Relaxed crystal structures

PtGe2 (Pnnm), relaxed in PBE:
{"group": "Pnnm", "cell": {"a": 5.825, "b": 6.288, "c": 2.987}, "sites": [["Pt", "2a", 0, 0, 0], ["Ge", "4g", 0.1683, 0.3716, 0]]}

CsPt4Ge4 (I4/m), relaxed in PBE:
{"group": "I4/m", "cell": {"a": 8.956, "c": 4.76}, "sites": [["Cs", "2b", 0, 0, 0.5], ["Pt", "8h", 0.1663, 0.3158, 0], ["Ge", "8h", 0.3705, 0.1097, 0]]}

CsPt2Ge2 (I4/mmm), relaxed in PBE:
{"group": "I4/mmm", "cell": {"a": 4.156, "c": 15.125}, "sites": [["Cs", "2a", 0, 0, 0], ["Pt", "4d", 0, 0.5, 0.25], ["Ge", "4e", 0, 0, 0.3442]]}

CsPt2Ge2 (I4/mmm), relaxed in PBE:
{"group": "I4/mmm", "cell": {"a": 4.533, "c": 13.746}, "sites": [["Cs", "2a", 0, 0, 0], ["Ge", "4d", 0, 0.5, 0.25], ["Pt", "4e", 0, 0, 0.326]]}

RbPt2Ge2 (I4/mmm), relaxed in PBE:
{"group": "I4/mmm", "cell": {"a": 4.217, "c": 14.02}, "sites": [["Rb", "2a", 0, 0, 0], ["Pt", "4d", 0, 0.5, 0.25], ["Ge", "4e", 0, 0, 0.348]]}

CsPt2Sn2 (I4/mmm), relaxed in PBE:
{"group": "I4/mmm", "cell": {"a": 4.377, "c": 15.925}, "sites": [["Cs", "2a", 0, 0, 0], ["Pt", "4d", 0, 0.5, 0.25], ["Sn", "4e", 0, 0, 0.3467]]}

CsPt2Ge2 (Fmmm), relaxed in PBE:
{"group": "Fmmm", "cell": {"a": 5.648, "b": 6.617, "c": 14.601}, "sites": [["Cs", "4a", 0, 0, 0], ["Pt", "8f", 0.25, 0.25, 0.25], ["Ge", "8i", 0, 0, 0.3365]]}

RbPt2Ge2 (Fmmm), relaxed in PBE:
{"group": "Fmmm", "cell": {"a": 5.634, "b": 6.633, "c": 13.691}, "sites": [["Rb", "4a", 0, 0, 0], ["Pt", "8f", 0.25, 0.25, 0.25], ["Ge", "8i", 0, 0, 0.3425]]}
